Relaxed surfaces of Hf5Si4 (P41212)

Miller indices refer to the conventional cell with roughly a = 7.0 Å, c = 12.8 Å. A slab's termination, or an adsorbate's site, needn't be the most stable one. Unless it was free, the lattice is the bulk crystal's, which may come from another functional.

A (110) slab with OH added as an adsorbate (1 H, 40 Hf, 1 O and 32 Si atoms), relaxed in RPBE with the first 36 atoms held:
74
Lattice="10.0617 0 0 0 12.9672 0 0 0 23.5524" pbc="T T F"
Si 9.551 4.328 6.129
Si 0.511 8.639 6.129
Si 3.839 4.118 6.153
Si 6.222 8.849 6.153
Hf 5.031 6.484 6.3
Hf 6.774 3.787 6.626
Hf 1.716 6.067 6.555
Hf 8.346 6.9 6.555
Hf 3.288 9.18 6.626
Si 1.754 0.747 6.827
Si 8.308 12.22 6.827
Hf 9.345 1.718 7.114
Hf 0.717 11.249 7.114
Hf 4.264 1.693 7.258
Hf 5.798 11.274 7.258
Si 6.793 1.003 7.612
Si 3.268 11.965 7.612
Hf 1.765 3.24 7.92
Hf 8.297 9.728 7.92
Si 6.758 5.633 8.464
Si 3.304 7.334 8.464
Hf 4.299 4.843 8.818
Hf 9.339 4.875 8.779
Hf 0.722 8.093 8.779
Hf 5.763 8.125 8.818
Si 1.748 5.613 9.364
Si 8.313 7.354 9.364
Hf 5.031 0 9.693
Hf 1.713 0.359 9.71
Si 9.76 2.269 9.68
Hf 6.776 2.855 9.747
Hf 3.286 10.113 9.747
Si 0.301 10.698 9.68
Hf 8.349 12.608 9.71
Si 3.692 2.376 9.751
Si 6.37 10.591 9.751
Hf 1.748 3.628 11.308
Si 8.729 4.102 11.299
Hf 6.743 6.116 11.334
Hf 3.325 6.848 11.34
Si 1.332 8.862 11.294
Hf 8.314 9.342 11.306
Si 4.735 4.21 11.371
Hf 0.001 6.487 11.357
Si 5.341 8.753 11.363
Si 6.775 0.878 11.69
Si 3.287 12.105 11.686
Hf 9.326 1.636 12.245
Hf 0.732 11.329 12.238
Hf 4.306 1.613 12.274
Hf 5.766 11.361 12.282
Si 8.333 12.092 12.535
Si 1.726 0.858 12.594
Hf 6.802 3.245 13.142
Hf 3.271 9.721 13.114
Si 1.773 5.49 13.444
Si 8.292 7.488 13.446
Hf 9.308 4.809 13.774
Hf 0.752 8.196 13.789
Hf 4.327 4.786 13.932
Hf 5.738 8.177 13.93
Si 6.797 5.725 14.236
Si 3.267 7.248 14.228
Hf 1.777 2.682 14.446
Hf 8.252 10.255 14.398
Hf 6.76 0.385 14.518
Hf 3.308 12.582 14.515
Hf 10.053 12.956 14.756
Si 4.583 2.168 14.913
Si 8.943 2.41 14.882
Si 1.275 10.612 14.867
Si 5.374 10.728 14.885
O 8.256 12.061 15.797
H 8.114 11.972 16.754

A (213) slab (100 Hf and 80 Si atoms), relaxed in r2SCAN with the first 60 atoms held:
180
Lattice="15.734 0 0 -3.1468 15.9352 0 0 0 27.7202" pbc="T T F"
Si 6.613 2.973 11.584
Hf -1.106 15.439 11.642
Si 4.548 13.217 11.732
Si 10.085 1.147 11.781
Hf 4.073 2.181 11.814
Hf 9.933 12.607 11.756
Hf 12.121 6.324 12.097
Si 5.649 9.481 12.279
Hf 6.76 14.451 12.313
Si 7.042 7.419 12.423
Hf 2.598 4.705 12.57
Hf 0.652 10.664 12.581
Si 1.746 15.682 12.615
Si 13.882 1.999 12.729
Hf 8.788 3.076 13.097
Si 2.827 12.077 13.13
Hf 13.195 12.558 13.142
Hf 1.116 7.285 13.338
Hf 8.488 9.748 13.286
Si 14.333 6.512 13.448
Si 10.841 8.268 13.368
Hf 3.221 9.436 13.587
Hf 11.471 15.417 13.562
Si 8.692 0.395 13.706
Si 11.023 4.35 13.668
Hf 5.686 4.97 13.657
Si 11.292 10.694 13.719
Si 7.857 12.363 13.729
Hf 0.549 13.516 13.718
Hf 0.953 2.13 13.761
Hf 5.368 11.622 13.818
Si 8.963 14.596 13.817
Hf 13.694 9.124 13.889
Hf 6.219 1.75 13.969
Hf 8.948 6.307 14.023
Si 3.624 6.797 14.046
Si 0.319 4.837 14.12
Hf 11.481 1.368 14.177
Si 3.791 3.011 14.316
Hf 13.513 4.045 14.349
Hf 3.639 14.471 14.291
Si -1.746 15.081 14.267
Hf 5.827 8.189 14.632
Hf 3.613 0.38 14.848
Si -0.645 11.345 14.814
Si 0.749 9.283 14.959
Si 14.333 1.611 15.15
Hf 12.038 6.569 15.105
Hf 10.093 12.528 15.116
Si 7.588 3.863 15.264
Hf 2.494 4.94 15.632
Si 12.268 13.941 15.665
Hf 6.902 14.423 15.677
Hf 2.194 11.613 15.821
Hf 10.557 9.149 15.873
Si 4.548 10.132 15.903
Si 8.039 8.376 15.983
Hf 8.324 1.346 16.097
Hf 12.661 11.3 16.122
Hf -0.608 6.834 16.192
Hf 15.182 1.033 7.519
Hf 13.282 7.049 7.586
Si 7.734 14.082 7.751
Si -0.292 8.52 8.069
Hf 13.662 3.616 8.236
Hf 2.6 15.07 8.185
Si 7.629 4.534 8.263
Hf 10.088 8.825 8.429
Si 11.139 2.809 8.461
Hf 0.023 5.791 8.492
Hf 8.15 11.616 8.478
Si 7.764 0.688 8.591
Hf 5.414 6.121 8.588
Si 8.253 6.839 8.585
Hf 13.175 9.863 8.607
Si 2.519 12.462 8.586
Si 0.506 3.112 8.748
Hf 2.205 7.829 8.694
Si 5.658 10.888 8.74
Si 4.61 8.678 8.768
Hf -0.088 13.97 8.826
Hf 2.441 1.23 8.938
Si 12.909 1.157 8.948
Hf 10.362 14.39 8.852
Si 10.801 11.437 8.984
Si -2.551 15.155 9.032
Hf 5.747 2.659 9.079
Hf 10.617 5.393 9.057
Hf 10.346 0.26 9.238
Hf 5.238 13.552 9.161
Hf 0.51 10.746 9.445
Hf 2.742 4.465 9.452
Si 12.03 7.673 9.795
Hf 13.02 12.583 9.839
Hf 8.868 2.823 9.915
Si 13.36 5.588 9.873
Hf 6.96 8.772 9.92
Si 8.029 13.768 10.11
Si 4.476 0.109 10.184
Hf 15.1 1.24 10.53
Si 9.098 10.229 10.608
Hf 3.71 10.694 10.63
Hf 7.431 5.423 10.836
Si 1.388 6.364 10.79
Hf -0.982 7.882 10.777
Si 4.894 4.654 10.907
Hf 2.037 13.536 10.995
Si 1.561 2.557 11.142
Hf 12.007 3.132 11.142
Hf 9.539 7.581 11.083
Si 1.809 8.804 11.139
Si -1.599 10.51 11.191
Hf 6.825 11.639 11.191
Si -0.469 12.751 11.246
Si 11.857 14.501 11.181
Hf 7.248 0.241 11.262
Hf 11.636 9.837 11.257
Hf 4.235 7.251 11.385
Hf 9.368 15.847 11.421
Hf -0.522 4.457 11.499
Si 9.905 4.912 11.565
Si 4.746 6.2 16.168
Si 1.574 14.223 16.238
Hf 9.981 15.384 16.243
Si 2.424 2.272 16.294
Hf 10.406 3.987 16.31
Si 5.047 12.546 16.275
Si 5.834 0.543 16.354
Hf 7.431 10.993 16.372
Hf -0.925 13.485 16.383
Hf -0.062 3.613 16.503
Hf 2.644 8.126 16.489
Si 13.092 8.65 16.546
Hf 5.204 3.26 16.691
Si 9.724 6.662 16.674
Hf 0.509 0.399 16.84
Si 10.883 0.984 16.778
Si 13.181 4.88 16.85
Hf 7.202 5.905 16.894
Hf -0.491 10.112 17.315
Si 8.799 13.221 17.369
Si 10.157 11.152 17.501
Hf 13.059 2.256 17.593
Hf 3.837 14.405 17.613
Si 7.983 3.467 17.667
Hf 5.752 8.441 17.736
Si 1.293 5.749 17.763
Hf 3.748 0.228 18.084
Hf 11.834 6.89 18.155
Hf 11.599 13.485 18.175
Si 1.87 10.217 18.341
Si 6.027 15.806 18.257
Hf 4.296 11.093 18.482
Hf 8.907 8.701 18.55
Si -1.806 12.096 18.612
Hf 2.034 3.255 18.721
Hf 3.973 5.87 18.714
Si 14.157 7.951 18.747
Hf 1.081 12.864 18.684
Hf 6.408 13.141 18.745
Si 14.272 0.116 18.785
Hf 12.168 9.987 18.789
Si -1.485 14.544 18.763
Hf 6.813 1.267 18.876
Si -0.37 2.271 18.941
Si 11.832 4.289 18.933
Hf 8.605 15.316 18.902
Hf 10.009 2.332 18.953
Hf 14.717 4.99 19.06
Hf 9.335 5.416 19.11
Si 3.496 8.57 19.134
Si 6.894 10.48 19.108
Si 4.548 2.725 19.327
Hf 0.977 7.86 19.308
Si 6.923 6.773 19.471
Hf 6.654 4.211 19.737
Hf 8.956 11.92 19.701
Si 2.311 15.027 19.789
Si 3.534 13.091 19.966
Si 1.548 5.457 20.116

A (221) slab (100 Hf and 80 Si atoms), relaxed in r2SCAN with the first 60 atoms held:
180
Lattice="9.9511 0 0 4.9755 26.1533 0 0 0 26.7712" pbc="T T F"
Si 11.693 16.922 11.195
Si 6.72 25.234 11.229
Si 5.263 6.973 11.275
Si 11.211 7.094 11.301
Hf 8.212 7.464 11.395
Si 8.209 18.515 11.504
Hf 6.712 1.258 11.944
Si 3.234 10.153 12.385
Hf 13.187 21.204 12.493
Si 6.235 21.574 12.587
Si 10.239 21.696 12.613
Si 1.744 3.435 12.659
Hf 5.702 9.255 12.747
Si 6.717 11.746 12.693
Hf 10.685 9.292 12.761
Hf 11.69 14.61 12.78
Si 8.691 14.989 12.831
Si 4.688 15.112 12.852
Hf 4.249 2.675 12.966
Hf 9.217 2.714 12.966
Si 8.207 5.272 13.015
Hf 8.231 23.507 12.959
Hf 4.976 23.93 13.039
Hf 11.671 24.351 13.123
Hf 3.239 7.559 13.165
Hf 6.695 16.921 13.208
Si 8.207 9.846 13.315
Hf 9.951 17.342 13.292
Hf 4.249 12.444 13.365
Hf 9.217 12.405 13.365
Hf 13.207 17.765 13.371
Si 4.688 0.007 13.479
Si 8.691 0.13 13.5
Hf 1.739 0.508 13.551
Si 6.717 3.372 13.637
Hf 10.685 5.827 13.569
Hf 5.702 5.863 13.584
Si 11.695 11.684 13.672
Si 5.263 19.576 13.717
Si 11.211 19.698 13.743
Hf 8.212 20.068 13.838
Si 3.234 4.965 13.946
Hf 6.712 13.861 14.387
Si 13.185 22.757 14.827
Hf 8.212 7.654 14.935
Si 11.211 8.025 15.03
Si 5.263 8.146 15.056
Si 11.695 16.038 15.102
Si 6.717 24.35 15.136
Hf 6.715 1.061 15.223
Hf 5.702 21.859 15.189
Hf 10.685 21.895 15.204
Si 3.716 1.439 15.273
Si 9.663 1.562 15.294
Hf 3.256 9.957 15.402
Hf 4.249 15.278 15.408
Hf 9.217 15.317 15.409
Hf 9.951 10.38 15.481
Si 8.207 17.876 15.458
Hf 6.695 10.802 15.565
Si 8.147 11.086 7.612
Si 11.179 22.573 7.597
Si 5.533 22.884 7.634
Si 3.768 16.02 7.814
Si 6.784 4.126 7.916
Hf 5.675 10.109 7.908
Hf 10.604 10.243 7.85
Si 9.432 16.193 7.857
Hf 8.295 22.311 7.89
Si 11.648 12.628 7.951
Hf 9.331 3.517 8.116
Hf 4.253 3.791 8.118
Hf 9.969 24.878 8.107
Hf 6.674 15.591 8.232
Si 3.22 6.336 8.311
Hf 8.186 8.502 8.307
Hf 13.249 24.27 8.325
Si 9.467 0.816 8.385
Si 3.816 1.118 8.424
Hf 9.194 13.473 8.393
Hf 4.987 18.293 8.358
Si 3.199 10.862 8.506
Hf 4.206 13.472 8.51
Hf 11.647 17.816 8.545
Hf 6.735 25.314 8.501
Si 10.355 20.469 8.591
Hf 5.741 6.645 8.671
Hf 10.62 6.843 8.699
Si 6.684 12.653 8.711
Hf 8.24 18.665 8.728
Si 6.236 20.672 8.662
Hf 6.69 1.426 8.83
Si 1.786 4.385 8.765
Si 8.205 5.833 9.066
Hf 13.246 21.119 9.07
Hf 11.676 14.844 9.413
Hf 3.225 8.597 10.04
Si 6.238 8.934 10.131
Si 8.291 23.752 10.061
Hf 1.707 2.007 10.238
Si 10.227 9.113 10.161
Si 6.672 17.067 10.331
Hf 10.716 22.733 10.282
Hf 5.733 22.828 10.313
Si 11.651 25.262 10.272
Si 8.712 2.365 10.392
Si 4.642 2.537 10.397
Hf 8.211 10.928 10.509
Hf 9.219 16.238 10.521
Hf 4.231 16.265 10.518
Si 13.211 18.826 10.536
Hf 4.985 11.332 10.57
Hf 11.623 11.739 10.723
Hf 8.226 21.113 10.719
Hf 6.678 4.31 10.824
Hf 9.961 4.73 10.829
Si 13.201 23.373 10.904
Hf 14.187 25.954 10.908
Hf 9.207 26.084 10.907
Hf 3.282 5.126 10.993
Si 9.634 13.564 10.989
Si 3.673 13.68 11.047
Hf 6.702 14.073 11.11
Hf 10.672 19.429 11.094
Hf 5.704 19.458 11.088
Hf 1.69 3.378 15.611
Hf 13.196 20.18 15.604
Hf 4.991 3.793 15.765
Hf 8.224 4.197 15.815
Si 8.233 22.452 15.788
Hf 9.21 25.01 15.807
Hf 14.204 25.044 15.801
Si 4.648 12.61 15.915
Si 8.718 12.75 15.94
Hf 11.67 13.177 16.014
Hf 10.699 18.451 16.013
Hf 5.74 18.551 16.047
Si 11.661 24.242 15.999
Si 6.686 16.016 16.082
Si 10.24 6.021 16.175
Si 6.241 6.181 16.203
Hf 3.222 6.518 16.294
Si 13.262 17.564 16.278
Hf 1.734 0.281 16.907
Si 8.192 9.25 17.246
Hf 8.269 20.167 17.253
Hf 6.694 13.681 17.525
Si 6.691 2.463 17.627
Hf 10.625 8.317 17.639
Si 11.697 10.863 17.61
Si 11.201 20.634 17.633
Hf 13.215 22.627 17.597
Hf 5.728 8.457 17.678
Si 5.383 20.831 17.717
Hf 4.212 1.653 17.818
Si 3.204 4.26 17.832
Hf 11.709 15.981 17.819
Hf 6.667 23.463 17.774
Hf 9.208 1.662 17.903
Si 3.807 14.018 17.88
Hf 8.192 6.614 18.036
Si 9.529 14.272 17.988
Hf 8.276 17.026 18.029
Hf 9.966 23 17.967
Si 3.21 8.782 18.055
Hf 11.663 25.699 18.107
Hf 4.238 11.326 18.185
Hf 9.25 11.543 18.227
Hf 4.984 16.429 18.229
Si 1.708 2.488 18.383
Hf 5.677 5.016 18.429
Hf 13.271 19.011 18.433
Hf 10.606 4.869 18.473
Si 6.736 10.968 18.453
Si 14.417 25.1 18.464
Si 8.74 25.262 18.514
Si 8.152 4.032 18.712
Si 10.497 18.45 18.688
Si 6.208 18.731 18.728
Hf 11.648 13.152 19.133

A (115) slab (100 Hf and 80 Si atoms), relaxed in r2SCAN with the first 56 atoms held:
180
Lattice="9.9511 0 0 4.9755 27.9948 0 0 0 26.0153" pbc="T T F"
Hf 9.217 7.26 11.035
Si 5.263 26.868 11.02
Hf 6.695 4.539 11.139
Hf 4.249 7.284 11.066
Si 3.231 1.292 11.277
Hf 8.214 23.567 11.67
Si 8.207 17.847 12.063
Hf 11.671 14.601 12.202
Hf 4.242 11.88 12.306
Hf 9.225 11.855 12.275
Si 5.263 20.266 12.32
Si 1.742 2.957 12.384
Hf 1.739 9.084 12.405
Si 3.234 16.926 12.399
Si 11.211 20.321 12.432
Hf 4.976 14.796 12.585
Si 8.691 9.279 12.733
Si 6.72 12.567 12.682
Hf 10.677 24.946 12.743
Hf 13.207 27.717 12.656
Si 4.688 5.38 12.779
Hf 6.712 7.359 12.811
Si 4.688 9.338 12.843
Hf 10.685 17.755 12.842
Hf 8.212 20.476 12.781
Hf 13.187 22.236 12.841
Hf 5.709 24.957 12.78
Si 6.72 2.15 12.94
Si 8.691 5.439 12.889
Hf 5.702 17.767 12.88
Hf 8.231 14.995 12.966
Hf 9.951 27.917 13.037
Hf 1.739 5.634 13.217
Si 11.693 11.761 13.238
Si 6.235 22.391 13.19
Si 8.209 25.787 13.224
Hf 4.242 2.838 13.316
Hf 9.225 2.862 13.347
Si 10.239 22.446 13.302
Hf 1.72 0.117 13.421
Si 13.182 24.865 13.559
Hf 13.19 19.146 13.952
Si 3.231 13.426 14.345
Hf 6.695 10.179 14.483
Hf 4.249 7.434 14.556
Hf 9.217 7.458 14.587
Si 10.239 15.845 14.602
Hf 6.715 4.663 14.686
Si 8.209 12.505 14.68
Si 6.235 15.9 14.714
Si 11.693 26.531 14.666
Hf 9.951 10.374 14.867
Hf 8.231 23.296 14.938
Si 3.716 4.857 15.015
Si 1.744 8.146 14.964
Hf 5.702 20.525 15.024
Hf 9.275 20.711 7.748
Si 13.136 25.663 7.731
Si 8.194 26.528 7.658
Si 0.299 1.188 7.755
Si 6.159 1.254 7.785
Si 11.688 11.5 7.789
Hf 4.343 20.69 7.914
Si 8.781 18.117 8.025
Si 6.782 21.616 7.993
Hf 11.619 23.451 7.97
Hf 4.906 23.627 7.984
Hf 6.705 16.227 8.194
Hf 11.741 18.093 8.153
Hf 10.677 26.667 8.246
Hf 5.614 5.805 8.251
Hf 10.655 5.911 8.261
Si 6.746 10.85 8.315
Si 4.599 14.28 8.255
Si 8.826 14.294 8.339
Si 4.565 18.17 8.253
Hf 5.725 26.652 8.304
Hf 3.238 1.173 8.395
Hf 8.327 8.592 8.378
Hf 5.026 8.741 8.415
Hf 8.201 3.028 8.536
Si 1.201 3.252 8.471
Si 3.195 6.695 8.565
Si 11.724 20.698 8.616
Hf 8.234 23.895 8.57
Si 5.346 3.287 8.714
Hf 4.206 11.68 8.703
Hf 9.229 11.703 8.716
Hf 11.663 14.261 8.782
Si 8.171 5.739 8.996
Hf 1.696 8.968 9.022
Hf 13.177 27.986 9.242
Hf 6.718 19.022 9.786
Si 13.212 22.261 9.829
Hf 4.26 16.294 9.997
Hf 9.219 16.322 9.981
Si 6.687 7.365 10.121
Hf 6.721 13.495 10.057
Si 8.228 21.361 10.104
Si 6.176 24.73 10.134
Si 10.291 24.725 10.062
Hf 3.221 4.107 10.222
Hf 9.972 19.23 10.279
Hf 0.732 1.369 10.444
Si 11.694 16.86 10.447
Hf 5.699 1.37 10.495
Si 9.613 9.833 10.522
Hf 11.68 11.78 10.536
Si 3.747 13.689 10.454
Hf 5.725 22.151 10.541
Hf 13.199 24.867 10.549
Si 3.773 9.853 10.58
Si 9.622 13.747 10.56
Hf 10.705 22.21 10.627
Hf 8.217 26.66 10.62
Hf 9.95 4.345 10.719
Si 1.76 6.554 10.657
Hf 13.187 19.448 10.697
Hf 6.716 10.028 10.947
Si 6.725 16.186 10.912
Si 11.235 26.827 10.895
Si 8.225 2.138 10.994
Hf 3.236 16.051 15.016
Si 9.618 0.969 15.06
Hf 1.722 2.941 15.081
Si 9.61 4.884 15.104
Hf 5.703 13.323 15.135
Hf 8.218 17.848 15.073
Hf 10.692 20.561 15.083
Si 3.743 1.029 15.162
Hf 10.669 13.337 15.174
Si 6.716 25.858 15.176
Hf 3.258 10.62 15.285
Hf 4.996 23.491 15.344
Si 6.685 7.338 15.501
Si 11.148 17.983 15.488
Si 13.186 21.361 15.519
Hf 6.721 1.22 15.561
Si 5.305 17.998 15.557
Hf 9.237 26.424 15.622
Hf 14.188 26.393 15.631
Si 8.227 20.459 15.793
Hf 11.687 23.702 15.825
Hf 8.193 14.718 16.372
Hf 1.703 5.762 16.604
Si 8.186 8.986 16.592
Hf 1.71 0.468 16.843
Hf 4.205 3.041 16.903
Hf 9.233 3.013 16.909
Si 5.24 11.451 17.005
Si 6.751 22.03 17.015
Si 11.183 11.431 17.133
Hf 8.167 11.656 17.117
Hf 13.202 18.822 17.053
Hf 5.014 5.949 17.201
Hf 8.317 6.125 17.242
Si 3.211 8.058 17.18
Hf 3.224 13.537 17.204
Si 8.82 0.423 17.281
Si 6.745 3.857 17.305
Hf 10.693 16.058 17.322
Si 4.592 0.444 17.361
Hf 10.651 8.803 17.364
Hf 5.666 8.915 17.367
Hf 5.693 16.065 17.38
Si 9.543 24.548 17.366
Hf 11.68 26.486 17.413
Hf 6.767 24.633 17.472
Hf 9.88 19.087 17.639
Si 11.755 21.101 17.632
Si 13.749 24.603 17.59
Hf 6.638 19.265 17.652
Hf 9.317 22.027 17.714
Si 1.739 3.226 17.832
Si 6.13 13.487 17.838
Si 10.252 13.518 17.87
Si 8.157 17.048 17.878
Hf 4.297 22.01 17.871
Si 3.211 16.211 17.982
Hf 3.269 10.424 18.448

A (114) slab (80 Hf and 64 Si atoms), relaxed in r2SCAN with the first 58 atoms held:
144
Lattice="9.9511 0 0 0 23.6834 0 0 0 25.7906" pbc="T T F"
Si 8.207 3.745 11.141
Hf 0.726 10.876 11.133
Hf 0 13.862 11.14
Hf 9.217 16.791 11.137
Si 5.263 6.178 11.163
Hf 5.709 10.891 11.169
Hf 4.249 16.818 11.165
Si 1.26 6.243 11.269
Hf 3.236 8.188 11.492
Si 8.209 11.759 11.531
Hf 6.695 14.093 11.503
Hf 1.72 0.527 11.591
Si 3.234 2.86 11.563
Hf 8.212 6.431 11.602
Si 6.235 8.376 11.824
Hf 0.734 3.728 11.924
Si 0.288 8.442 11.93
Hf 9.225 21.485 11.928
Hf 4.976 0.758 11.954
Hf 5.702 3.743 11.961
Si 3.231 10.875 11.953
Hf 4.242 21.512 11.957
Hf 8.231 0.993 12.314
Hf 1.739 18.739 12.325
Si 6.72 22.233 12.265
Si 8.691 18.964 12.633
Si 4.688 19.034 12.736
Hf 3.239 5.219 12.895
Si 1.742 12.639 12.894
Hf 6.712 17.061 12.895
Si 1.742 21.483 12.896
Si 4.688 15.088 13.054
Si 8.691 15.157 13.158
Hf 8.231 9.445 13.477
Si 6.72 11.889 13.526
Hf 1.739 15.383 13.466
Hf 5.702 6.695 13.83
Hf 4.976 9.681 13.837
Hf 4.242 12.61 13.834
Si 3.231 23.247 13.838
Si 0.288 1.997 13.86
Hf 0.734 6.71 13.866
Hf 9.225 12.637 13.862
Si 6.235 2.062 13.966
Hf 8.212 4.007 14.189
Si 3.234 7.578 14.228
Hf 1.72 9.911 14.2
Hf 3.236 2.25 14.299
Hf 6.695 20.029 14.288
Si 8.209 22.363 14.26
Si 1.26 4.195 14.521
Si 5.263 4.261 14.627
Si 8.207 6.693 14.65
Hf 4.249 17.304 14.625
Hf 5.709 23.231 14.621
Hf 9.217 17.331 14.654
Hf 0 20.26 14.651
Hf 0.726 23.245 14.658
Si 1.753 20.699 7.519
Hf 3.273 13.461 7.583
Si 4.51 23.541 7.734
Si 8.904 23.556 7.809
Si 6.759 20.141 8.102
Hf 1.719 23.492 8.19
Hf 8.316 17.87 8.363
Hf 5.034 18.044 8.374
Hf 4.219 20.994 8.414
Hf 9.248 21.006 8.41
Si 0.304 10.438 8.464
Si 6.132 10.473 8.486
Hf 5.674 15.068 8.51
Hf 0.709 15.177 8.499
Si 3.204 7.72 8.576
Si 3.221 15.944 8.603
Si 8.15 6.934 8.765
Hf 8.169 12.364 9.024
Si 1.239 12.585 8.993
Hf 1.722 18.278 8.978
Hf 3.222 10.472 9.115
Si 5.246 12.577 9.121
Hf 4.333 2.037 9.2
Hf 6.649 4.723 9.189
Hf 9.883 4.929 9.222
Hf 0.739 7.958 9.233
Hf 5.685 7.952 9.183
Hf 9.192 2.008 9.283
Si 8.193 15.075 9.287
Si 1.762 2.75 9.356
Hf 6.71 22.962 9.513
Hf 3.239 5.185 9.761
Si 3.722 23.157 9.962
Hf 8.192 9.391 10.058
Si 9.652 23.199 10.057
Si 6.73 1.992 10.207
Si 6.689 16.818 10.216
Hf 1.738 21.205 10.234
Si 3.788 19.328 10.435
Si 9.619 19.299 10.377
Hf 3.261 13.575 10.74
Si 1.763 16.034 10.825
Hf 6.71 19.546 10.791
Hf 6.715 14.567 15.002
Si 1.762 18.059 14.958
Hf 3.222 20.538 15.162
Si 3.779 14.779 15.366
Si 9.618 14.808 15.421
Si 6.75 8.493 15.59
Hf 1.745 12.872 15.58
Si 6.688 17.305 15.572
Hf 8.188 1.053 15.741
Si 9.654 10.925 15.743
Si 3.755 10.925 15.85
Hf 3.22 5.207 16.042
Hf 6.733 11.202 16.209
Si 1.777 7.654 16.44
Hf 9.249 8.424 16.433
Si 8.171 19.033 16.534
Hf 0.725 2.498 16.564
Hf 5.675 2.46 16.602
Hf 9.863 5.516 16.585
Hf 4.361 8.308 16.56
Si 5.339 21.504 16.592
Hf 6.624 5.826 16.659
Hf 3.229 23.643 16.695
Hf 1.702 15.803 16.828
Si 1.195 21.564 16.808
Hf 8.209 21.772 16.774
Si 8.121 3.533 17.028
Si 3.194 18.114 17.066
Si 3.197 2.665 17.21
Si 0.293 0.011 17.316
Hf 0.705 18.942 17.276
Hf 5.613 19.035 17.283
Si 6.157 23.619 17.31
Hf 4.231 13.096 17.392
Hf 9.248 13.101 17.404
Hf 5.032 16.089 17.406
Hf 8.328 16.249 17.426
Hf 1.733 10.567 17.602
Si 6.76 14.012 17.71
Si 8.858 10.524 18.02
Si 4.62 10.505 18.114
Hf 6.783 8.813 18.266
Si 1.764 13.363 18.291

A (211) slab (80 Hf and 64 Si atoms), relaxed in r2SCAN with the first 55 atoms held:
144
Lattice="14.6397 0 0 6.764 14.2059 0 0 0 27.1347" pbc="T T F"
Hf 2.511 1.053 11.329
Si 14.448 1.526 11.526
Si 11.517 6.524 11.464
Si 16.639 13.518 11.526
Hf 6.949 7.692 11.64
Hf 11.63 12.612 11.657
Si 6.017 10.247 11.813
Si 4.118 3.076 11.852
Hf 9.242 5 11.957
Hf 7.343 0.071 12.114
Hf 12.209 9.353 12.274
Hf 18.251 11.499 12.279
Hf 14.049 6.643 12.417
Hf 15.901 3.94 12.529
Hf 9.865 1.757 12.601
Hf 18.555 8.51 12.576
Hf 6.567 13.074 12.621
Si 4.813 0.84 12.706
Si 9.809 7.837 12.719
Hf 4.241 5.468 12.862
Hf 8.873 10.39 12.901
Hf 6.523 2.839 13.166
Si 13.646 11.758 13.323
Si 18.347 13.929 13.295
Si 6.944 5.396 13.369
Si 16.579 6.761 13.38
Hf 15.532 9.358 13.522
Si 1.164 1.38 13.613
Hf 13.144 1.737 13.807
Hf 9.601 13.463 13.801
Si 11.128 3.606 13.921
Si 13.496 4.384 13.899
Si 11.278 11.343 13.981
Hf 11.527 6.204 14.116
Si 5.588 7.266 14.306
Hf 5.893 9.899 14.386
Hf 15.947 12.774 14.374
Si 8.135 1.163 14.52
Si 13.257 8.157 14.582
Si 17.83 10.371 14.582
Hf 3.567 2.332 14.696
Hf 8.248 7.251 14.713
Si 2.635 4.887 14.869
Si 7.5 11.922 14.908
Hf 12.624 13.846 15.013
Hf 10.725 8.917 15.171
Hf 8.827 3.993 15.33
Hf 14.869 6.139 15.335
Hf 10.667 1.283 15.473
Hf 15.173 3.149 15.632
Hf 19.283 12.786 15.585
Hf 17.825 7.714 15.677
Hf 13.247 10.602 15.658
Si 6.427 2.477 15.775
Si 8.195 9.685 15.762
Si 8.151 12.234 7.488
Hf 9.596 10.045 7.705
Hf 20.089 12.231 7.755
Si 17.963 14.167 7.836
Si 13.413 0.78 7.898
Si 11.466 8.21 7.902
Hf 11.553 2.627 8.019
Si 5.475 3.631 8.219
Hf 5.746 6.245 8.246
Si 14.864 11.915 8.34
Si 17.891 7.087 8.447
Hf 8.137 3.655 8.556
Si 13.175 4.588 8.645
Hf 15.8 9.409 8.557
Si 2.807 1.598 8.734
Si 7.306 8.389 8.749
Hf 10.31 13.097 8.875
Hf 10.697 5.499 8.953
Hf 14.902 2.611 9.138
Hf 12.656 10.36 9.124
Hf 8.954 0.48 9.345
Hf 17.407 11.986 9.279
Hf 13.245 7.144 9.502
Si 13.183 13.239 9.499
Hf 7.313 13.859 9.489
Hf 3.211 4.341 9.625
Si 8.149 6.15 9.596
Hf 4.612 9.361 9.562
Hf 7.624 10.777 9.805
Hf 5.46 1.558 9.945
Hf 9.835 8.182 10.085
Si 10.245 2.938 10.222
Si 14.969 5.044 10.211
Si 10.301 10.739 10.311
Si 19.946 12.119 10.322
Hf 12.139 0.516 10.518
Si 4.529 6.762 10.54
Hf 16.521 7.128 10.743
Hf 6.205 4.619 10.753
Si 7.898 2.496 10.91
Si 14.476 8.982 10.886
Si 16.857 9.778 10.909
Hf 14.876 11.597 11.052
Si 8.953 12.62 11.274
Hf 12.555 3.89 11.354
Hf 0.849 0.101 15.934
Hf 5.489 5.061 15.951
Hf 9.913 11.668 16.245
Si 14.954 8.643 16.274
Si 3.598 0.041 16.399
Si 13.162 1.354 16.412
Si 10.289 6.368 16.409
Hf 12.205 4.046 16.463
Si 19.197 10.251 16.679
Hf 6.206 8.088 16.836
Hf 16.549 10.59 16.872
Si 14.531 12.408 16.935
Si 7.917 5.956 17.044
Si 16.938 13.226 16.963
Hf 8.156 0.842 17.182
Hf 12.663 7.463 17.234
Si 2.259 1.889 17.395
Hf 2.48 4.53 17.492
Si 9.947 2.867 17.598
Hf 6.957 11.225 17.624
Si 14.478 5.126 17.818
Si 11.502 9.944 17.752
Hf 4.917 1.846 17.901
Hf 9.141 8.449 17.917
Si 4.103 6.601 18.067
Hf 12.116 12.773 18.15
Si 20.706 13.779 18.21
Hf 7.414 3.529 18.319
Hf 16.013 7.52 18.329
Hf 11.449 0.832 18.45
Hf 14.42 2.37 18.455
Hf 14.102 10.093 18.549
Hf 8.915 13.654 18.61
Si 4.916 4.405 18.705
Hf 18.644 12.015 18.715
Hf 9.881 5.237 18.779
Si 9.625 11.157 18.9
Hf 18.903 9.064 18.968
Si 11.901 3.515 19.135
Hf 6.701 6.407 19.26
Hf 15.63 12.793 19.314
Si 6.753 0.508 19.392
Si 6.916 9.054 19.387
Si 16.568 10.192 19.608
